Relaxed structures from a DFT study of these cases:
- an O vacancy with added 2 H near the interface of amorphous HfO2 on amorphous InGaZn4O7
- an O vacancy near the interface of amorphous HfO2 on amorphous InGaZn4O7

They can include metastable forms and reference structures, such as a clean host or a free molecule. Learned potentials proposed many of the starting structures, and made any amorphous part.

A periodic cell (Ga11H2Hf40In11O156Zn44), relaxed in HSE06:
264
Lattice="11 0 0 0 11 0 0 0 26.5684" pbc="T T T"
O 4.407 8.596 0.076
O 2.957 6.448 0.618
O 10.951 7.117 0.551
In 1.462 2.548 0.818
O 6.757 8.945 0.914
O 9.698 9.493 0.894
Zn 0.104 10.819 1.026
Zn 7.326 7.081 1.104
O 1.885 9.994 1.187
O 6.143 5.533 1.317
Zn 5.898 1.774 1.435
O 1.268 4.492 1.435
Zn 2.86 8.364 1.376
O 5.173 10.958 1.49
In 7.955 10.477 1.602
O 10.832 1.594 1.992
Zn 4.393 6.003 1.97
Zn 3.308 0.069 2.05
Zn 10.117 7.895 2.185
O 7.789 1.41 2.287
O 2.6 1.852 2.422
Zn 5.5 9.122 2.498
O 5.354 3.208 2.582
O 8.846 4.104 2.669
Zn 6.868 4.343 2.707
Ga 9.265 2.349 2.761
O 8.388 7.222 2.772
O 4.169 7.796 2.837
Zn 1.433 5.163 3.189
O 3.414 5.394 3.586
O 0.06 6.477 3.641
O 6.991 9.936 3.571
Zn 0.949 1.824 3.669
In 3.696 3.182 3.73
O 10.212 9.161 3.913
O 3.918 10.559 3.924
In 8.977 5.689 4.106
Zn 5.707 0.195 4.395
O 1.682 3.503 4.391
O 9.91 1.856 4.492
O 2.116 8.336 4.502
Zn 8.165 8.716 4.509
O 7.036 4.836 4.624
Ga 3.538 7.019 4.583
Zn 10.072 10.928 4.749
Ga 0.342 7.923 4.753
O 1.223 0.287 5.017
O 4.957 2.039 5.04
Ga 2.674 10.012 5.089
Zn 6.314 3.323 5.504
O 8.203 7.162 5.65
O 4.973 7.353 5.677
O 9.975 4.924 5.822
Zn 0.975 4.668 5.86
Zn 9.491 3.031 6.091
Zn 6.449 6.114 6.06
O 8.772 10.336 6.067
O 2.31 6.077 6.187
O 5.936 10.801 6.374
O 0.006 7.891 6.548
Ga 1.133 1.339 6.567
O 7.701 2.373 6.737
Zn 4.654 1.268 6.799
Zn 5.241 8.939 6.779
O 3.189 9.464 6.804
O 0.426 2.982 6.873
O 5.282 4.472 6.888
Ga 7.601 0.454 6.976
O 2.792 1.097 7.315
In 9.386 6.528 7.286
Zn 10.088 9.518 7.342
Zn 3.654 5.34 7.431
Zn 1.895 7.65 7.529
O 10.948 0.317 7.551
O 7.57 5.481 7.95
In 6.492 3.637 8.44
O 6.207 8.319 8.361
Ga 2.56 10.434 8.362
O 5.163 1.983 8.538
Zn 0.591 3.864 8.66
O 10.597 5.52 8.662
O 9.247 8.344 8.708
O 7.714 0.243 8.768
O 3.387 6.887 8.753
O 1.287 9.129 8.756
O 2.534 4.167 8.901
Zn 3.234 2.376 9.15
Ga 0.047 0.923 9.284
In 6.754 6.497 9.549
Zn 4.519 8.301 9.576
O 3.993 10.185 9.571
O 1.871 0.83 9.662
O 10.583 2.604 9.74
In 7.542 9.411 9.799
Zn 5.273 0.707 10.045
O 5.325 4.984 10.011
In 10.751 8.875 10.23
O 9.988 10.893 10.306
Zn 8.114 1.321 10.437
O 7.32 3.145 10.423
In 3.261 5.542 10.401
Ga 10.242 5.834 10.404
O 6.149 7.999 10.849
O 8.419 6.078 10.864
O 0.487 7.034 10.938
O 4.113 2.27 10.999
O 6.7 0.047 11.154
Zn 5.561 3.524 11.384
In 2.739 10.837 11.392
O 8.849 8.908 11.46
Zn 8.434 4.237 11.629
O 3.679 7.266 11.632
Zn 10.728 2.563 11.681
O 10.453 4.511 11.692
O 1.024 9.613 11.884
Zn 1.919 7.906 12.034
O 2.419 4.666 12.172
Zn 9.515 10.608 12.212
O 9.069 1.589 12.294
Zn 2.711 2.644 12.255
Zn 8.281 7.386 12.478
Ga 5.163 7.997 12.535
H 4.974 9.551 12.503
O 1.006 1.881 12.939
Zn 0.611 5.397 13.024
Zn 6.303 10.851 13.04
H 3.815 0.283 13.279
O 5.233 4.051 13.251
O 6.536 7.053 13.411
O 8.286 4.148 13.581
O 1.399 7.113 13.728
Zn 1.049 10.795 13.713
Zn 3.524 4.871 13.805
O 4.539 0.398 13.927
Ga 8.415 2.32 13.902
O 9.525 6.702 13.881
O 10.164 10.007 13.931
O 6.705 1.711 13.979
Zn 6.587 5.134 13.993
O 3.101 2.836 14.281
Zn 10.736 8.145 14.267
O 7.157 9.632 14.311
O 0.023 4.283 14.646
O 4.458 8.077 14.619
Hf 5.015 2.317 14.873
O 2.269 9.742 14.931
Hf 1.184 2.64 14.951
O 9.416 1.599 15.259
Hf 9.338 5.27 15.321
Hf 2.541 7.659 15.359
Zn 4.244 10.08 15.374
Hf 8.728 10.372 15.408
O 3.038 5.679 15.494
Hf 6.518 7.879 15.465
O 0.99 0.824 15.558
O 7.323 5.945 15.626
O 5.146 3.941 16.082
O 0.622 7.99 16.116
O 8.404 8.418 16.182
O 8.235 3.815 16.277
O 4.8 1.056 16.403
O 7.581 0.537 16.595
O 1.927 3.256 16.749
O 5.627 9.321 16.735
O 10.229 10.019 16.659
Hf 1.292 10.243 16.848
O 9.851 6.056 17.109
O 5.507 6.717 17.055
Hf 3.407 4.622 17.231
O 2.915 8.76 17.155
Hf 8.795 2.127 17.282
Hf 6.679 4.786 17.426
Hf 10.072 8.058 17.461
Hf 5.936 0.19 17.785
O 1.976 0.653 18.044
O 10.337 3.536 18.073
Hf 4.482 7.959 18.194
O 10.225 1.054 18.317
O 3.045 6.272 18.349
O 7.313 2.938 18.392
Hf 0.982 2.277 18.488
O 4.958 4.304 18.547
O 0.355 9.354 18.65
O 7.766 5.885 18.79
O 8.761 8.701 18.936
O 4.887 9.873 19.006
O 7.597 0.383 19.063
O 2.405 3.821 19.142
Hf 9.659 5.133 19.205
O 5.163 1.508 19.292
O 0.318 6.803 19.323
Hf 9.422 10.63 19.61
O 5.659 7.428 19.839
Hf 4.253 3.23 20.129
Hf 1.881 5.67 20.117
Hf 7.706 7.661 20.296
Hf 7.3 2.036 20.425
O 8.757 3.66 20.428
Hf 1.113 8.775 20.386
O 0.767 1.969 20.487
O 2.466 10.291 20.6
Hf 4.428 10.963 20.604
O 0.054 4.643 20.71
O 2.775 7.553 20.663
O 9.094 1.161 20.887
O 9.057 6.406 20.955
O 5.948 3.47 21.123
O 10.948 10.343 21.066
O 3.415 1.651 21.238
O 3.559 4.93 21.229
O 8.423 9.528 21.306
O 6.235 0.504 21.447
Hf 10.19 2.761 21.535
Hf 4.742 7.394 21.69
Hf 1.655 0.698 21.896
O 4.775 9.444 21.922
O 0.017 7.985 22.063
O 6.771 7.978 22.147
O 1.425 5.913 22.331
Hf 10.235 5.909 22.522
O 5.776 5.901 22.639
O 7.771 2.502 22.677
Hf 6.684 10.021 22.718
O 10.883 1.144 22.931
O 1.696 3.162 22.891
Hf 9.957 9.868 22.871
Hf 6.548 4.081 23.019
O 1.641 9.726 23.067
O 10.313 3.949 23.181
Hf 2.908 4.592 23.152
O 3.614 7.326 23.377
O 8.298 5.481 23.461
Hf 1.589 7.701 23.465
O 4.622 3.476 23.63
O 8.343 10.878 23.577
O 2.377 0.96 23.846
O 8.896 8.251 23.774
Hf 7.148 7.082 24.106
O 5.761 0.587 24.235
Hf 0.545 2.43 24.497
O 10.979 6.722 24.478
O 6.135 8.893 24.489
Hf 7.76 1.492 24.652
O 2.463 5.674 24.818
O 10.791 9.699 24.793
Hf 4.088 1.863 24.859
Zn 9.16 4.118 24.9
O 7.206 3.567 24.991
O 9.557 2.093 25.084
Hf 1.87 10.401 25.114
O 5.634 6.095 25.237
O 2.138 8.359 25.301
O 2.419 2.933 25.548
Hf 3.934 7.12 25.457
O 0.011 4.101 25.712
Hf 9.867 8.112 25.661
O 3.714 0.026 25.77
O 8.204 7.019 25.915
O 0.821 0.922 26.051
Hf 5.598 10.166 26.055
O 7.321 0.354 26.307
Zn 5.921 4.385 26.279
O 5.129 2.588 26.374
Hf 1.095 5.662 26.371
